Relaxed structures from a DFT study of a vacancy of W in free-standing monolayer WS2 (2H) under 2% biaxial tension

They can include metastable forms and reference structures, such as a clean host or a free molecule. Learned potentials proposed many of the starting structures, and made any amorphous part.

A slab (S72W35, charge -1, net moment 3 μB), relaxed in HSE06:
107
Lattice="19.3326 0 0 -9.6663 16.7425 0 0 0 19" pbc="T T F"
S 16.194 1.812 8
S 3.21 1.865 7.979
S 6.452 1.863 7.966
S 9.679 1.859 7.963
S 12.915 1.853 7.965
S 0.027 2.024 7.965
S 8.067 4.647 7.964
S 11.293 4.642 7.965
S 14.519 4.631 7.965
S -1.606 4.726 7.96
S 1.631 4.734 7.958
S 4.843 4.657 7.963
S 6.451 7.437 7.964
S 9.675 7.432 7.964
S 12.895 7.43 7.963
S -3.224 7.46 7.961
S 0 7.481 7.955
S 3.227 7.465 7.958
S -4.829 10.226 7.959
S -1.615 10.241 7.958
S 1.599 10.238 7.958
S 4.814 10.215 7.958
S 8.054 10.219 7.963
S 11.278 10.222 7.966
S -6.414 12.998 7.951
S -3.215 13.017 7.961
S -0.011 13.02 7.958
S 3.187 13.001 7.955
S 6.381 12.962 7.957
S 9.656 13.029 7.978
S 7.926 15.706 7.963
S -4.798 15.798 7.951
S -1.604 15.811 7.96
S 1.593 15.804 7.96
S 4.769 15.77 7.96
S -8.073 15.822 8.103
W 4.837 2.797 9.5
W 8.068 2.789 9.5
W 11.297 2.781 9.5
W 14.539 2.767 9.5
W -1.524 2.878 9.5
W 1.611 2.89 9.501
W -3.226 5.608 9.5
W 0.008 5.645 9.5
W 3.243 5.622 9.5
W 6.454 5.579 9.5
W 9.679 5.573 9.5
W 12.905 5.568 9.5
W -4.832 8.374 9.5
W -1.612 8.392 9.5
W 1.61 8.391 9.5
W 4.832 8.371 9.5
W 8.061 8.363 9.5
W 11.285 8.361 9.5
W -6.433 11.147 9.5
W 6.418 11.122 9.5
W -3.221 11.16 9.5
W -0.009 11.167 9.5
W 3.204 11.152 9.5
W 9.662 11.154 9.5
W -8.005 13.893 9.5
W -4.818 13.943 9.5
W 1.592 13.941 9.5
W 4.781 13.912 9.499
W 7.968 13.902 9.499
W -1.61 13.952 9.5
W 6.412 16.623 9.499
W -6.368 16.728 9.5
W -3.204 16.74 9.5
W -0.002 16.74 9.5
W 3.196 16.732 9.499
S -8.073 15.822 10.897
S 16.194 1.811 10.999
S 3.21 1.865 11.022
S 6.452 1.863 11.034
S 9.68 1.859 11.037
S 12.915 1.853 11.035
S 0.027 2.025 11.037
S 8.067 4.647 11.036
S 11.293 4.641 11.035
S 14.519 4.63 11.035
S -1.607 4.726 11.04
S 1.631 4.735 11.043
S 4.843 4.657 11.037
S 6.451 7.437 11.036
S 9.675 7.432 11.036
S 12.895 7.43 11.036
S -3.224 7.46 11.039
S 0 7.481 11.045
S 3.226 7.465 11.042
S -4.829 10.226 11.04
S -1.615 10.241 11.042
S 1.599 10.238 11.042
S 4.814 10.215 11.042
S 8.054 10.219 11.037
S 11.278 10.223 11.034
S -6.414 12.998 11.049
S -3.215 13.017 11.039
S -0.011 13.02 11.041
S 3.187 13.001 11.045
S 6.381 12.962 11.042
S 9.656 13.03 11.021
S 7.926 15.707 11.035
S -4.798 15.798 11.049
S -1.604 15.811 11.04
S 1.594 15.804 11.039
S 4.77 15.77 11.039

A slab (S72W35, charge -2, net moment 2 μB), relaxed in r2SCAN+rVV10:
107
Lattice="19.4003 0 0 -9.7001 16.8011 0 0 0 19" pbc="T T F"
S 3.182 1.838 7.99
S 16.219 1.839 7.988
S 6.458 1.867 7.962
S 9.701 1.869 7.96
S 12.944 1.867 7.961
S 0 2.011 7.965
S -1.623 4.739 7.957
S 1.625 4.737 7.958
S 4.845 4.66 7.962
S 8.082 4.667 7.961
S 11.319 4.667 7.961
S 14.557 4.66 7.961
S -3.235 7.487 7.955
S 0.001 7.502 7.951
S 3.236 7.486 7.955
S 6.469 7.467 7.96
S 9.701 7.47 7.961
S 12.933 7.467 7.96
S -4.834 10.257 7.955
S -1.61 10.272 7.953
S 1.611 10.271 7.953
S 4.835 10.257 7.954
S 8.088 10.277 7.961
S 11.314 10.277 7.961
S -6.408 13.026 7.957
S 6.41 13.026 7.956
S -3.203 13.051 7.951
S 0.001 13.061 7.953
S 3.204 13.051 7.95
S 9.701 13.127 7.987
S -7.953 15.793 7.959
S -4.784 15.84 7.957
S 4.785 15.84 7.956
S 7.955 15.794 7.957
S -1.599 15.861 7.955
S 1.6 15.861 7.954
W 4.831 2.79 9.501
W 8.08 2.799 9.5
W 11.322 2.799 9.5
W 14.57 2.79 9.5
W -1.566 2.881 9.502
W 1.567 2.88 9.504
W -3.244 5.634 9.5
W 3.245 5.634 9.501
W 6.463 5.598 9.5
W 9.701 5.601 9.5
W 12.938 5.598 9.5
W 0 5.659 9.501
W -4.846 8.403 9.5
W -1.615 8.418 9.5
W 1.616 8.418 9.5
W 4.847 8.403 9.5
W 8.084 8.406 9.5
W 11.317 8.406 9.5
W -6.443 11.176 9.5
W -3.217 11.194 9.5
W 0.001 11.202 9.5
W 3.219 11.194 9.5
W 6.444 11.176 9.499
W 9.701 11.224 9.5
W -7.989 14.005 9.499
W -4.799 13.973 9.501
W -1.602 13.992 9.5
W 1.604 13.992 9.5
W 4.801 13.973 9.499
W 7.991 14.005 9.498
W -6.422 16.718 9.502
W 6.424 16.718 9.498
W -3.198 16.795 9.501
W 0.001 16.798 9.5
W 3.2 16.795 9.5
S 3.184 1.838 11.015
S 16.218 1.837 11.012
S 6.459 1.867 11.04
S 9.701 1.869 11.04
S 12.944 1.866 11.039
S 0 2.019 11.046
S -1.624 4.74 11.045
S 1.625 4.74 11.045
S 4.845 4.66 11.04
S 8.083 4.667 11.039
S 11.319 4.667 11.039
S 14.556 4.66 11.039
S -3.235 7.487 11.046
S 0.001 7.503 11.05
S 3.236 7.487 11.046
S 6.469 7.467 11.04
S 9.701 7.47 11.039
S 12.933 7.467 11.04
S -4.834 10.257 11.046
S -1.61 10.272 11.047
S 1.612 10.272 11.047
S 4.836 10.257 11.045
S 8.088 10.277 11.039
S 11.314 10.277 11.039
S -6.409 13.026 11.043
S 6.41 13.027 11.042
S -3.202 13.051 11.049
S 0.001 13.061 11.047
S 3.205 13.051 11.049
S 9.701 13.127 11.011
S -7.954 15.795 11.041
S -4.783 15.839 11.045
S 4.786 15.84 11.042
S 7.959 15.796 11.038
S -1.598 15.861 11.046
S 1.601 15.861 11.045

A slab (S72W35, charge -2), relaxed in r2SCAN+rVV10:
107
Lattice="19.4003 0 0 -9.7001 16.8011 0 0 0 19" pbc="T T F"
S -0.009 2.037 7.949
S -1.617 4.762 7.949
S 4.768 15.821 7.949
S 16.261 1.813 8.009
S 3.205 1.858 7.973
S 6.468 1.864 7.959
S 9.707 1.866 7.96
S 12.959 1.861 7.962
S 14.569 4.648 7.962
S 1.631 4.726 7.964
S 4.853 4.662 7.962
S 8.09 4.664 7.96
S 11.329 4.66 7.962
S -3.235 7.493 7.957
S 0.004 7.508 7.951
S 3.238 7.485 7.953
S 6.473 7.464 7.96
S 9.707 7.463 7.96
S 12.939 7.462 7.961
S -4.84 10.266 7.954
S -1.615 10.277 7.953
S 1.61 10.272 7.954
S 4.838 10.255 7.954
S 8.09 10.267 7.962
S 11.321 10.268 7.959
S -6.435 13.043 7.959
S 3.201 13.044 7.951
S 6.423 13.026 7.964
S -3.219 13.06 7.952
S -0.007 13.062 7.953
S 9.694 13.095 7.973
S -8.027 15.834 7.984
S 7.934 15.791 7.951
S -4.813 15.853 7.959
S -1.61 15.861 7.954
S 1.594 15.857 7.957
W 4.844 2.788 9.5
W 8.087 2.797 9.5
W 11.332 2.792 9.5
W 14.59 2.777 9.5
W -1.511 2.917 9.5
W 1.621 2.857 9.499
W -3.24 5.637 9.5
W 3.248 5.633 9.5
W 6.471 5.597 9.5
W 9.709 5.596 9.5
W 12.949 5.592 9.5
W 0.002 5.665 9.5
W -4.847 8.409 9.5
W -1.614 8.424 9.5
W 1.619 8.418 9.5
W 4.85 8.401 9.5
W 8.089 8.398 9.5
W 11.322 8.399 9.5
W -6.449 11.183 9.5
W -3.225 11.202 9.5
W -0.003 11.203 9.5
W 3.22 11.19 9.5
W 6.446 11.172 9.5
W 9.708 11.211 9.5
W -8.034 14.021 9.5
W -4.819 13.984 9.5
W -1.613 13.994 9.5
W 1.598 13.988 9.5
W 4.795 13.968 9.5
W 8.037 13.968 9.5
W -6.461 16.748 9.5
W 6.419 16.651 9.5
W -3.209 16.796 9.5
W -0.006 16.795 9.5
W 3.199 16.789 9.5
S 16.261 1.813 10.991
S 3.205 1.858 11.026
S 6.468 1.864 11.04
S 9.707 1.866 11.039
S 12.959 1.861 11.038
S -0.009 2.036 11.049
S 14.569 4.648 11.038
S 1.631 4.726 11.035
S 4.853 4.662 11.038
S 8.09 4.664 11.04
S 11.329 4.66 11.038
S -3.235 7.493 11.044
S 0.004 7.507 11.049
S 3.238 7.484 11.046
S 6.473 7.464 11.04
S 9.706 7.463 11.04
S 12.939 7.462 11.04
S -4.84 10.266 11.045
S -1.615 10.277 11.046
S 1.61 10.272 11.046
S 4.838 10.254 11.046
S 8.09 10.267 11.038
S 11.321 10.268 11.041
S -6.434 13.043 11.04
S 3.201 13.044 11.049
S 6.423 13.026 11.036
S -3.219 13.06 11.048
S -0.008 13.062 11.046
S 9.694 13.095 11.027
S -8.025 15.834 11.017
S -4.813 15.853 11.04
S -1.61 15.861 11.045
S 1.593 15.857 11.044
S -1.617 4.762 11.051
S 4.768 15.821 11.051
S 7.933 15.79 11.05

A slab (S72W35, charge -2, net moment 2 μB), relaxed in HSE06:
107
Lattice="19.3326 0 0 -9.6663 16.7425 0 0 0 19" pbc="T T F"
S 3.171 1.83 7.994
S 16.163 1.83 7.996
S 6.436 1.86 7.965
S 9.667 1.862 7.964
S 12.898 1.86 7.965
S 0 2.027 7.964
S 4.829 4.644 7.965
S 14.505 4.643 7.966
S -1.619 4.73 7.96
S 1.62 4.729 7.96
S 8.055 4.65 7.964
S 11.279 4.65 7.965
S 6.446 7.44 7.964
S 9.667 7.443 7.965
S 12.887 7.44 7.965
S -3.224 7.462 7.959
S 0 7.479 7.954
S 3.225 7.462 7.958
S -4.817 10.22 7.959
S -1.604 10.236 7.957
S 1.605 10.236 7.957
S 4.818 10.219 7.959
S 8.059 10.239 7.966
S 11.274 10.239 7.966
S -6.381 12.976 7.96
S -3.189 13.003 7.954
S 0 13.015 7.957
S 3.19 13.003 7.955
S 6.381 12.975 7.961
S 9.666 13.081 7.995
S -7.911 15.729 7.963
S 7.91 15.728 7.963
S -4.761 15.781 7.959
S -1.592 15.805 7.958
S 1.593 15.805 7.959
S 4.762 15.781 7.961
W 4.816 2.78 9.499
W 8.052 2.789 9.499
W 11.282 2.789 9.5
W 14.518 2.78 9.5
W -1.562 2.882 9.5
W 1.564 2.882 9.501
W -3.234 5.616 9.5
W 0 5.645 9.5
W 3.235 5.616 9.499
W 6.442 5.578 9.499
W 9.667 5.581 9.499
W 12.892 5.578 9.5
W -4.83 8.373 9.5
W -1.61 8.39 9.5
W 1.61 8.39 9.5
W 4.83 8.373 9.5
W 8.057 8.375 9.5
W 11.277 8.375 9.5
W -6.42 11.134 9.5
W 6.42 11.133 9.5
W -3.206 11.154 9.5
W 0 11.162 9.5
W 3.206 11.154 9.5
W 9.667 11.182 9.5
W -7.953 13.948 9.5
W -4.778 13.921 9.5
W -1.595 13.942 9.499
W 1.596 13.942 9.5
W 4.779 13.92 9.501
W 7.953 13.947 9.501
W -6.389 16.656 9.5
W -3.185 16.736 9.499
W 0.001 16.739 9.499
W 3.186 16.736 9.5
W 6.391 16.655 9.501
S 3.172 1.831 11.005
S 16.163 1.831 11.006
S 6.436 1.86 11.034
S 9.667 1.862 11.035
S 12.897 1.86 11.034
S 0.001 2.03 11.039
S 4.829 4.644 11.034
S 8.055 4.65 11.034
S 14.504 4.644 11.035
S -1.619 4.73 11.04
S 1.62 4.73 11.04
S 11.279 4.65 11.035
S 6.446 7.44 11.035
S 9.667 7.442 11.035
S 12.887 7.44 11.035
S -3.224 7.462 11.041
S 0.001 7.479 11.045
S 3.225 7.461 11.041
S -4.817 10.22 11.041
S -1.604 10.236 11.042
S 1.605 10.235 11.042
S 4.817 10.219 11.041
S 8.059 10.238 11.035
S 11.274 10.239 11.035
S -6.38 12.977 11.04
S -3.189 13.004 11.045
S 0 13.015 11.042
S 3.189 13.003 11.046
S 6.381 12.975 11.041
S 9.668 13.081 11.006
S -7.91 15.73 11.037
S 7.911 15.728 11.04
S -4.76 15.781 11.04
S -1.592 15.805 11.04
S 1.593 15.805 11.041
S 4.761 15.78 11.041

A slab (S72W35, charge -2), relaxed in HSE06:
107
Lattice="19.3326 0 0 -9.6663 16.7425 0 0 0 19" pbc="T T F"
S 16.206 1.806 8.016
S 3.195 1.852 7.98
S 6.446 1.856 7.966
S 9.672 1.859 7.968
S 12.912 1.855 7.967
S -0.01 2.047 7.952
S 4.838 4.645 7.969
S 8.061 4.648 7.967
S 11.288 4.645 7.968
S 14.516 4.633 7.967
S 1.627 4.714 7.97
S -1.612 4.754 7.953
S 6.45 7.437 7.967
S 9.672 7.437 7.967
S 12.893 7.436 7.967
S -3.225 7.469 7.962
S 0.004 7.485 7.956
S 3.227 7.459 7.96
S -4.824 10.23 7.961
S -1.611 10.242 7.96
S 1.603 10.236 7.961
S 4.82 10.218 7.96
S 8.061 10.229 7.969
S 11.281 10.23 7.966
S -6.412 12.995 7.966
S -3.209 13.014 7.959
S -0.01 13.016 7.96
S 3.186 12.997 7.957
S 6.397 12.978 7.969
S 9.658 13.046 7.979
S 7.891 15.729 7.953
S -7.99 15.774 7.993
S -4.794 15.795 7.965
S -1.606 15.805 7.962
S 1.585 15.802 7.963
S 4.743 15.763 7.953
W 4.829 2.778 9.502
W 8.058 2.788 9.503
W 11.292 2.783 9.502
W 14.537 2.769 9.5
W -1.509 2.918 9.499
W 1.619 2.854 9.5
W -3.23 5.619 9.501
W 3.238 5.614 9.502
W 6.45 5.578 9.503
W 9.674 5.576 9.502
W 12.902 5.572 9.501
W 0.002 5.65 9.501
W -4.831 8.38 9.502
W -1.609 8.396 9.502
W 1.613 8.39 9.502
W 4.833 8.371 9.502
W 8.06 8.367 9.502
W 11.281 8.369 9.502
W -6.428 11.143 9.502
W 6.422 11.132 9.502
W -3.215 11.162 9.502
W -0.005 11.164 9.502
W 3.207 11.151 9.502
W 9.674 11.17 9.502
W -4.803 13.934 9.502
W -1.609 13.945 9.503
W 1.59 13.938 9.502
W 4.774 13.917 9.501
W 8.006 13.913 9.5
W -8.007 13.966 9.501
W 6.386 16.59 9.499
W -6.433 16.686 9.502
W -3.199 16.737 9.503
W -0.008 16.736 9.502
W 3.185 16.731 9.501
S 16.206 1.806 10.983
S 3.193 1.853 11.023
S 6.446 1.856 11.039
S 9.673 1.859 11.037
S 12.913 1.855 11.034
S -0.011 2.048 11.048
S 4.837 4.645 11.035
S 8.062 4.648 11.038
S 11.289 4.644 11.036
S 14.517 4.632 11.034
S 1.625 4.713 11.032
S -1.612 4.753 11.047
S 6.45 7.438 11.038
S 9.672 7.437 11.038
S 12.893 7.436 11.036
S -3.225 7.468 11.04
S 0.004 7.484 11.047
S 3.227 7.459 11.044
S -4.824 10.23 11.043
S -1.611 10.242 11.044
S 1.603 10.236 11.044
S 4.82 10.219 11.044
S 8.061 10.23 11.035
S 11.281 10.231 11.038
S -6.413 12.996 11.039
S -3.209 13.014 11.046
S -0.009 13.016 11.044
S 3.187 12.998 11.047
S 6.398 12.979 11.032
S 9.657 13.047 11.024
S 7.891 15.731 11.045
S -7.994 15.775 11.007
S -4.795 15.796 11.039
S -1.606 15.805 11.043
S 1.586 15.802 11.04
S 4.745 15.764 11.047

A slab (S72W35, charge -2), relaxed in HSE06:
107
Lattice="19.3326 0 0 -9.6663 16.7425 0 0 0 19" pbc="T T F"
S 3.149 1.818 8.006
S 16.146 1.837 7.987
S 6.428 1.858 7.966
S 9.663 1.861 7.965
S 12.892 1.861 7.965
S 0.002 2.029 7.963
S 4.823 4.638 7.966
S 8.049 4.647 7.966
S 11.275 4.65 7.965
S 14.501 4.648 7.965
S -1.622 4.726 7.961
S 1.616 4.739 7.957
S 6.443 7.438 7.965
S 9.664 7.44 7.965
S 12.885 7.44 7.965
S -3.225 7.462 7.958
S 0 7.482 7.955
S 3.226 7.464 7.96
S -4.816 10.218 7.958
S -1.602 10.236 7.958
S 1.609 10.239 7.957
S 4.821 10.224 7.959
S 8.058 10.235 7.966
S 11.275 10.234 7.966
S -6.384 12.974 7.961
S -3.186 13.001 7.955
S 0.006 13.016 7.957
S 3.199 13.009 7.956
S 6.396 12.986 7.963
S 9.664 13.065 7.988
S -7.905 15.728 7.963
S 7.938 15.745 7.966
S -4.753 15.772 7.957
S -1.589 15.804 7.96
S 1.599 15.806 7.959
S 4.778 15.789 7.963
W 4.806 2.774 9.5
W 8.046 2.786 9.5
W 11.276 2.79 9.5
W 14.511 2.783 9.5
W -1.59 2.875 9.5
W 1.534 2.897 9.5
W -3.236 5.618 9.5
W -0.001 5.648 9.5
W 3.233 5.617 9.5
W 6.436 5.575 9.5
W 9.663 5.579 9.5
W 12.888 5.578 9.5
W -4.83 8.373 9.5
W -1.61 8.39 9.5
W 1.61 8.393 9.5
W 4.832 8.376 9.5
W 8.054 8.371 9.5
W 11.275 8.372 9.5
W -6.418 11.131 9.5
W 6.424 11.138 9.5
W -3.204 11.152 9.5
W 0.004 11.164 9.5
W 3.211 11.158 9.5
W 9.666 11.176 9.5
W -7.97 13.928 9.5
W -4.775 13.917 9.5
W -1.592 13.94 9.5
W 1.602 13.945 9.5
W 4.791 13.928 9.5
W 7.979 13.953 9.5
W -6.389 16.622 9.5
W -3.185 16.734 9.5
W 0.004 16.739 9.5
W 3.192 16.737 9.5
W 6.406 16.676 9.5
S 3.149 1.818 10.995
S 16.146 1.837 11.012
S 6.428 1.858 11.035
S 9.663 1.861 11.035
S 12.892 1.861 11.034
S 0.002 2.029 11.036
S 4.823 4.638 11.035
S 8.049 4.647 11.034
S 11.275 4.649 11.035
S 14.501 4.647 11.034
S -1.623 4.726 11.038
S 1.616 4.739 11.043
S 6.443 7.438 11.035
S 9.664 7.44 11.035
S 12.886 7.439 11.035
S -3.225 7.462 11.041
S -0.001 7.482 11.045
S 3.225 7.464 11.04
S -4.816 10.218 11.041
S -1.602 10.236 11.042
S 1.609 10.239 11.042
S 4.821 10.224 11.041
S 8.057 10.235 11.035
S 11.275 10.234 11.035
S -6.384 12.974 11.039
S -3.186 13 11.045
S 0.006 13.016 11.042
S 3.199 13.009 11.044
S 6.396 12.986 11.037
S 9.664 13.065 11.012
S -7.905 15.728 11.038
S 7.938 15.745 11.033
S -4.752 15.772 11.044
S -1.588 15.803 11.04
S 1.599 15.806 11.041
S 4.778 15.789 11.037

A slab (S72W35, charge +1, net moment 1 μB), relaxed in HSE06:
107
Lattice="19.3326 0 0 -9.6663 16.7425 0 0 0 19" pbc="T T F"
S -0.023 2.031 7.948
S 3.165 1.835 7.994
S 16.161 1.823 7.993
S 6.434 1.86 7.97
S 9.665 1.864 7.968
S 12.899 1.863 7.963
S 4.831 4.64 7.964
S 8.054 4.649 7.969
S 14.505 4.643 7.968
S -1.624 4.735 7.959
S 1.615 4.716 7.96
S 11.279 4.651 7.968
S 6.448 7.44 7.968
S 9.665 7.443 7.969
S 12.885 7.438 7.967
S -3.226 7.456 7.964
S -0.001 7.474 7.957
S 3.227 7.459 7.961
S -4.82 10.218 7.96
S -1.606 10.233 7.961
S 1.607 10.235 7.962
S 4.822 10.22 7.966
S 8.06 10.24 7.97
S 11.269 10.239 7.963
S -6.39 12.987 7.96
S -3.193 13.006 7.958
S -0.001 13.017 7.962
S 3.194 13.004 7.959
S 6.379 12.969 7.962
S 9.672 13.085 7.996
S -7.896 15.75 7.952
S 7.921 15.708 7.952
S -4.753 15.782 7.961
S -1.596 15.808 7.966
S 1.593 15.807 7.961
S 4.774 15.782 7.96
W 6.475 -0.001 9.508
W 9.666 0.001 9.501
W 12.858 -0.001 9.495
W 4.813 2.779 9.502
W 8.051 2.789 9.503
W 11.282 2.789 9.5
W 14.52 2.778 9.499
W -1.559 2.882 9.478
W 1.559 2.882 9.519
W -3.237 5.608 9.506
W 0 5.636 9.499
W 3.237 5.608 9.496
W 6.441 5.577 9.501
W 9.666 5.581 9.501
W 12.892 5.577 9.502
W -4.834 8.371 9.5
W -1.611 8.385 9.502
W 1.611 8.385 9.5
W 4.834 8.371 9.502
W 8.057 8.376 9.503
W 11.276 8.376 9.5
W -6.428 11.135 9.494
W 6.428 11.135 9.508
W -3.21 11.154 9.499
W 0 11.162 9.501
W 3.21 11.154 9.503
W 9.666 11.185 9.501
W -4.785 13.925 9.5
W -1.599 13.945 9.502
W 1.599 13.945 9.5
W 4.785 13.924 9.501
W -7.95 13.951 9.521
W 7.95 13.951 9.483
W -6.391 16.652 9.479
W 6.391 16.651 9.519
S 3.17 1.823 11.006
S 16.168 1.834 11.005
S 6.433 1.864 11.039
S 9.668 1.864 11.035
S 12.899 1.86 11.032
S 0.023 2.028 11.047
S 4.827 4.642 11.033
S 11.279 4.649 11.033
S 14.502 4.639 11.037
S -1.614 4.715 11.04
S 1.623 4.733 11.04
S 8.054 4.651 11.034
S 6.447 7.438 11.035
S 9.668 7.443 11.034
S 12.885 7.44 11.034
S -3.227 7.459 11.041
S 0.001 7.473 11.043
S 3.226 7.456 11.037
S -4.822 10.221 11.036
S -1.607 10.235 11.04
S 1.606 10.233 11.041
S 4.82 10.218 11.042
S 8.064 10.239 11.039
S 11.273 10.241 11.032
S -6.378 12.969 11.04
S -3.195 13.005 11.043
S 0.001 13.017 11.041
S 3.193 13.006 11.044
S 6.388 12.986 11.042
S 9.66 13.084 11.008
S -7.92 15.706 11.05
S -4.776 15.782 11.041
S -1.593 15.807 11.042
S 1.597 15.808 11.037
S 4.755 15.782 11.04
S 7.896 15.747 11.052

A slab (S72W35, charge +1, net moment 1 μB), relaxed in HSE06:
107
Lattice="19.3326 0 0 -9.6663 16.7425 0 0 0 19" pbc="T T F"
S 0.016 2.038 7.942
S -6.393 12.982 7.946
S 7.91 15.712 7.944
S -4.772 15.788 7.946
S 3.194 1.844 7.987
S 16.169 1.826 7.983
S 6.449 1.867 7.963
S 9.675 1.864 7.959
S 12.903 1.859 7.958
S 8.064 4.649 7.96
S 11.285 4.646 7.96
S 14.508 4.639 7.958
S -1.615 4.731 7.953
S 1.628 4.733 7.953
S 4.843 4.65 7.958
S 6.452 7.437 7.958
S 9.672 7.435 7.96
S 12.89 7.432 7.958
S -3.226 7.459 7.957
S 0 7.479 7.951
S 3.229 7.461 7.955
S -4.826 10.22 7.958
S -1.612 10.238 7.956
S 1.602 10.237 7.955
S 4.82 10.216 7.956
S 8.061 10.225 7.958
S 11.274 10.225 7.963
S -3.205 13.013 7.96
S -0.006 13.02 7.956
S 3.19 13.003 7.951
S 6.383 12.968 7.955
S 9.666 13.056 7.988
S -1.597 15.812 7.959
S 1.594 15.807 7.957
S 4.762 15.776 7.953
S -8.026 15.796 8.093
W 6.469 0.003 9.5
W 9.667 0.003 9.499
W 4.83 2.792 9.499
W 8.065 2.791 9.499
W 11.289 2.787 9.497
W 14.526 2.775 9.494
W -1.552 2.884 9.487
W 1.574 2.896 9.5
W -3.233 5.607 9.496
W 0.005 5.641 9.496
W 3.246 5.612 9.496
W 6.451 5.579 9.497
W 9.674 5.577 9.498
W 12.898 5.573 9.497
W -1.612 8.389 9.498
W 1.611 8.389 9.497
W 4.837 8.369 9.497
W 8.06 8.367 9.498
W 11.283 8.363 9.499
W 14.497 8.369 9.499
W 6.43 11.126 9.497
W 12.898 11.139 9.501
W -3.217 11.155 9.5
W -0.005 11.165 9.498
W 3.207 11.153 9.497
W 9.663 11.165 9.5
W -7.958 13.89 9.503
W -4.809 13.938 9.502
W 1.596 13.945 9.498
W 4.784 13.918 9.496
W 7.945 13.932 9.502
W -1.603 13.951 9.5
W 6.393 16.644 9.488
W -6.34 16.69 9.502
W 3.194 16.74 9.497
S -8.013 15.789 10.926
S 3.195 1.847 11.014
S 16.174 1.824 10.995
S 6.45 1.869 11.036
S 9.677 1.864 11.038
S 12.906 1.86 11.034
S 0.02 2.03 11.039
S 8.064 4.65 11.036
S 11.286 4.646 11.035
S 14.509 4.636 11.034
S -1.613 4.723 11.036
S 1.628 4.736 11.039
S 4.842 4.652 11.037
S 6.452 7.437 11.036
S 9.672 7.435 11.036
S 12.891 7.431 11.038
S -3.225 7.457 11.038
S 0.001 7.478 11.043
S 3.229 7.461 11.038
S -4.825 10.218 11.041
S -1.611 10.237 11.042
S 1.603 10.236 11.04
S 4.82 10.216 11.038
S 8.059 10.224 11.038
S 11.273 10.223 11.036
S -3.204 13.012 11.041
S -0.005 13.019 11.042
S 3.191 13.003 11.043
S 6.379 12.965 11.04
S 9.665 13.052 11.016
S 7.917 15.71 11.043
S -1.596 15.812 11.041
S 1.596 15.808 11.039
S 4.77 15.779 11.037
S -6.391 12.98 11.058
S -4.77 15.788 11.058

A slab (S72W35), relaxed in HSE06:
107
Lattice="19.3326 0 0 -9.6663 16.7425 0 0 0 19" pbc="T T F"
S 7.902 15.728 7.945
S 3.17 1.829 7.998
S 16.164 1.832 7.993
S 6.435 1.864 7.966
S 9.665 1.866 7.963
S 12.895 1.864 7.962
S 0.004 2.035 7.95
S 4.831 4.643 7.967
S 14.5 4.644 7.961
S -1.62 4.728 7.961
S 1.622 4.73 7.964
S 8.054 4.651 7.965
S 11.276 4.651 7.963
S 6.447 7.438 7.965
S 9.665 7.442 7.964
S 12.883 7.44 7.962
S -3.227 7.46 7.958
S 0 7.476 7.956
S 3.227 7.458 7.962
S -4.821 10.219 7.959
S -1.607 10.235 7.957
S 1.605 10.234 7.958
S 4.819 10.217 7.959
S 8.062 10.236 7.963
S 11.271 10.237 7.964
S -6.381 12.973 7.961
S -3.193 13.005 7.955
S -0.001 13.016 7.957
S 3.191 13.004 7.953
S 6.382 12.975 7.958
S 9.667 13.083 7.994
S -7.906 15.723 7.95
S -4.763 15.783 7.962
S -1.594 15.808 7.959
S 1.592 15.808 7.958
S 4.758 15.782 7.957
W 6.478 0 9.501
W 9.666 0.002 9.499
W 12.854 0 9.498
W 4.815 2.78 9.504
W 8.052 2.791 9.501
W 11.28 2.791 9.499
W 14.517 2.78 9.498
W -1.559 2.885 9.503
W 1.558 2.884 9.501
W -3.239 5.611 9.499
W 0 5.64 9.502
W 3.238 5.611 9.505
W 6.443 5.579 9.503
W 9.666 5.581 9.501
W 12.889 5.579 9.499
W -4.835 8.371 9.499
W -1.612 8.387 9.5
W 1.611 8.387 9.502
W 4.834 8.371 9.502
W 8.056 8.374 9.501
W 11.275 8.374 9.5
W -6.427 11.133 9.501
W 6.427 11.133 9.499
W -3.209 11.154 9.5
W -0.001 11.162 9.5
W 3.208 11.154 9.5
W 9.666 11.183 9.5
W -4.782 13.923 9.501
W -1.598 13.945 9.5
W 1.597 13.945 9.498
W 4.781 13.923 9.498
W -7.947 13.951 9.498
W 7.948 13.951 9.501
W -6.389 16.65 9.506
W 6.389 16.65 9.494
S 3.169 1.83 11.01
S 16.161 1.829 11.004
S 6.437 1.863 11.039
S 9.667 1.865 11.037
S 12.896 1.863 11.035
S 4.832 4.643 11.041
S 14.5 4.643 11.035
S -1.623 4.731 11.041
S 1.619 4.728 11.043
S 8.056 4.651 11.038
S 11.278 4.651 11.036
S 6.448 7.44 11.04
S 9.666 7.442 11.037
S 12.884 7.439 11.037
S -3.228 7.459 11.04
S -0.001 7.477 11.047
S 3.227 7.461 11.044
S -4.82 10.218 11.041
S -1.606 10.235 11.043
S 1.606 10.236 11.043
S 4.82 10.22 11.041
S 8.061 10.238 11.037
S 11.27 10.237 11.037
S -6.382 12.975 11.041
S -3.191 13.004 11.046
S 0 13.017 11.042
S 3.191 13.005 11.044
S 6.38 12.974 11.038
S 9.666 13.083 11.005
S 7.905 15.723 11.05
S -4.758 15.782 11.043
S -1.592 15.808 11.041
S 1.593 15.808 11.039
S 4.762 15.782 11.037
S -0.005 2.036 11.055
S -7.904 15.728 11.054
